Relaxed crystal structures

BeThN (Cmcm), relaxed in r2SCAN:
{"group": "Cmcm", "cell": {"a": 3.62, "b": 13.359, "c": 3.755}, "sites": [["Be", "4c", 0, 0.0432, 0.25], ["Th", "4c", 0, 0.352, 0.25], ["N", "4c", 0, 0.1662, 0.25]]}

BaCuN (P42/mmc), relaxed in r2SCAN:
{"group": "P4_2/mmc", "cell": {"a": 3.787, "c": 8.184}, "sites": [["Ba", "2e", 0, 0, 0.25], ["Cu", "2b", 0.5, 0.5, 0], ["N", "2c", 0, 0.5, 0]]}

SrCuN (P42/mmc), relaxed in r2SCAN:
{"group": "P4_2/mmc", "cell": {"a": 3.735, "c": 7.448}, "sites": [["Sr", "2e", 0, 0, 0.25], ["Cu", "2b", 0.5, 0.5, 0], ["N", "2c", 0, 0.5, 0]]}

TiNBr (Pmmn), relaxed in r2SCAN:
{"group": "Pmmn", "origin": 1, "cell": {"a": 3.921, "b": 3.362, "c": 8.657}, "sites": [["Ti", "2b", 0, 0.5, 0.0869], ["N", "2a", 0, 0, 0.9613], ["Br", "2a", 0, 0, 0.3165]]}

TiNI (Pmmn), relaxed in r2SCAN:
{"group": "Pmmn", "origin": 1, "cell": {"a": 3.937, "b": 3.531, "c": 9.351}, "sites": [["Ti", "2b", 0, 0.5, 0.0751], ["N", "2a", 0, 0, 0.9676], ["I", "2a", 0, 0, 0.3102]]}

SrCuN (Pmmm), relaxed in r2SCAN:
{"group": "Pmmm", "cell": {"a": 3.712, "b": 3.747, "c": 18.727}, "sites": [["Sr", "2q", 0, 0, 0.0995], ["Sr", "2q", 0, 0, 0.2987], ["Sr", "1c", 0, 0, 0.5], ["Cu", "1f", 0.5, 0.5, 0], ["Cu", "2t", 0.5, 0.5, 0.1987], ["Cu", "2t", 0.5, 0.5, 0.4012], ["N", "1e", 0, 0.5, 0], ["N", "2s", 0.5, 0, 0.1992], ["N", "2r", 0, 0.5, 0.3959]]}

CaAuN (P42/mmc), relaxed in r2SCAN:
{"group": "P4_2/mmc", "cell": {"a": 3.969, "c": 6.675}, "sites": [["Ca", "2e", 0, 0, 0.25], ["Au", "2b", 0.5, 0.5, 0], ["N", "2c", 0, 0.5, 0]]}
